Relaxed structures: P63/mmc Co(10-10) on Pm-3m TiIr3(100)

3 cells of Co(10-10) on 2 of TiIr3(100), with [0001] along [010]; the film is strained by +3.8% and −4.0% in the plane and +0.1% along its normal. The learned potential PET-MAD placed the film on the substrate, for up to three pairs of terminations. DFT then relaxed up to 6 Å on each side of the interface, with the rest of the substrate held and the rest of the film rigid, and the same atoms of each slab alone.

The interface (Co36Ir18Ti6), relaxed in r2SCAN+rVV10:
60
Lattice="3.8408 0 0 0 7.6816 0 0 0 35.84" pbc="T T F"
Ir 0.002 1.923 6.547
Ir 1.926 3.839 6.547
Ir 0.002 5.763 6.547
Ir 1.926 7.68 6.547
Ti 0.002 0.002 8.374
Ir 1.921 1.919 8.353
Ti 0.002 3.843 8.374
Ir 1.921 5.76 8.353
Ir 1.921 0 10.298
Ir 0.002 1.92 10.297
Ir 1.921 3.841 10.298
Ir 0.002 5.761 10.297
Ir 1.92 1.919 12.204
Ti 0 3.854 12.184
Ir 1.921 5.76 12.225
Ti 0 7.666 12.184
Ir 3.84 1.918 14.109
Ir 1.919 3.858 14.167
Ir 3.84 5.758 14.223
Ir 1.919 7.659 14.166
Ti 3.839 0.08 15.878
Ti 3.839 3.753 15.878
Ir 1.918 1.916 16.087
Ir 1.918 5.758 16.244
Co 3.833 1.911 17.958
Co 3.831 4.607 18.086
Co 3.831 6.894 18.084
Co 1.911 0.521 18.233
Co 1.911 3.3 18.237
Co 1.909 5.75 18.776
Co 3.825 0.637 19.987
Co 3.825 3.18 19.988
Co 3.826 5.749 20.206
Co 1.905 1.908 20.562
Co 1.905 4.398 20.709
Co 1.905 7.101 20.709
Co 3.824 1.907 22.11
Co 3.825 4.442 22.193
Co 3.825 7.055 22.193
Co 1.904 0.665 22.808
Co 1.904 3.149 22.808
Co 1.904 5.748 22.792
Co 3.824 0.627 24.255
Co 3.824 3.188 24.255
Co 3.824 5.748 24.255
Co 1.904 1.907 24.968
Co 1.904 4.468 24.968
Co 1.904 7.028 24.968
Co 3.824 1.907 26.393
Co 3.824 4.468 26.393
Co 3.824 7.028 26.393
Co 1.904 0.627 27.106
Co 1.904 3.188 27.106
Co 1.904 5.748 27.106
Co 3.824 0.627 28.532
Co 3.824 3.188 28.532
Co 3.824 5.748 28.532
Co 1.904 1.907 29.245
Co 1.904 4.468 29.245
Co 1.904 7.028 29.245

The strained slab of P63/mmc Co(10-10) alone (Co36), relaxed in r2SCAN+rVV10:
36
Lattice="3.8408 0 0 0 7.6816 0 0 0 25.6" pbc="T T F"
Co 3.819 1.907 7.224
Co 3.819 4.467 7.224
Co 3.819 7.028 7.224
Co 1.898 0.626 7.788
Co 1.898 3.187 7.788
Co 1.898 5.747 7.788
Co 3.819 0.626 9.271
Co 3.819 3.187 9.271
Co 3.819 5.747 9.271
Co 1.898 1.907 9.922
Co 1.898 4.467 9.922
Co 1.898 7.028 9.922
Co 3.819 1.907 11.408
Co 3.819 4.467 11.408
Co 3.819 7.028 11.408
Co 1.898 0.626 12.065
Co 1.898 3.187 12.065
Co 1.898 5.747 12.065
Co 3.819 0.626 13.513
Co 3.819 3.187 13.513
Co 3.819 5.747 13.513
Co 1.898 1.907 14.226
Co 1.898 4.467 14.226
Co 1.898 7.028 14.226
Co 3.819 1.907 15.651
Co 3.819 4.467 15.651
Co 3.819 7.028 15.651
Co 1.898 0.626 16.364
Co 1.898 3.187 16.364
Co 1.898 5.747 16.364
Co 3.819 0.626 17.79
Co 3.819 3.187 17.79
Co 3.819 5.747 17.79
Co 1.898 1.907 18.503
Co 1.898 4.467 18.503
Co 1.898 7.028 18.503

The interface (Co36Ir18Ti6), relaxed in r2SCAN+rVV10:
60
Lattice="3.8408 0 0 0 7.6816 0 0 0 36" pbc="T T F"
Ir 1.925 1.917 6.535
Ir 1.925 5.758 6.535
Ti 0.003 -0.001 6.64
Ti 0.003 3.84 6.64
Ir 1.922 -0.001 8.433
Ir 0.003 1.917 8.431
Ir 1.922 3.84 8.433
Ir 0.003 5.758 8.431
Ti 3.838 0 10.416
Ir 1.919 1.919 10.355
Ti 3.838 3.841 10.416
Ir 1.919 5.76 10.355
Ir 1.92 -0.001 12.275
Ir 3.84 1.917 12.295
Ir 1.92 3.84 12.277
Ir 3.84 5.763 12.294
Ti 0.001 0 14.206
Ir 1.921 1.918 14.244
Ti 3.838 3.84 14.188
Ir 1.921 5.762 14.242
Ir 1.916 3.841 15.979
Ir 1.919 7.68 16.074
Ir 0.003 1.902 16.243
Ir 0.003 5.777 16.24
Co 1.932 6.205 18.048
Co 1.932 1.466 18.052
Co 0.011 7.677 18.068
Co 1.938 3.834 18.275
Co 0.014 2.586 18.76
Co 0.014 5.085 18.756
Co 1.936 7.676 19.983
Co 1.936 2.544 20.279
Co 1.936 5.127 20.277
Co 0.015 1.201 20.717
Co 0.015 6.469 20.716
Co 0.015 3.836 20.833
Co 1.936 1.248 22.257
Co 1.936 3.836 22.326
Co 1.936 6.422 22.256
Co 0.016 2.531 22.923
Co 0.016 5.14 22.924
Co 0.016 7.676 22.925
Co 1.936 2.555 24.369
Co 1.936 5.116 24.369
Co 1.936 7.676 24.369
Co 0.016 1.275 25.082
Co 0.016 3.835 25.082
Co 0.016 6.396 25.082
Co 1.936 1.275 26.507
Co 1.936 3.835 26.507
Co 1.936 6.396 26.507
Co 0.016 2.555 27.22
Co 0.016 5.116 27.22
Co 0.016 7.676 27.22
Co 1.936 2.555 28.646
Co 1.936 5.116 28.646
Co 1.936 7.676 28.646
Co 0.016 1.275 29.359
Co 0.016 3.835 29.359
Co 0.016 6.396 29.359
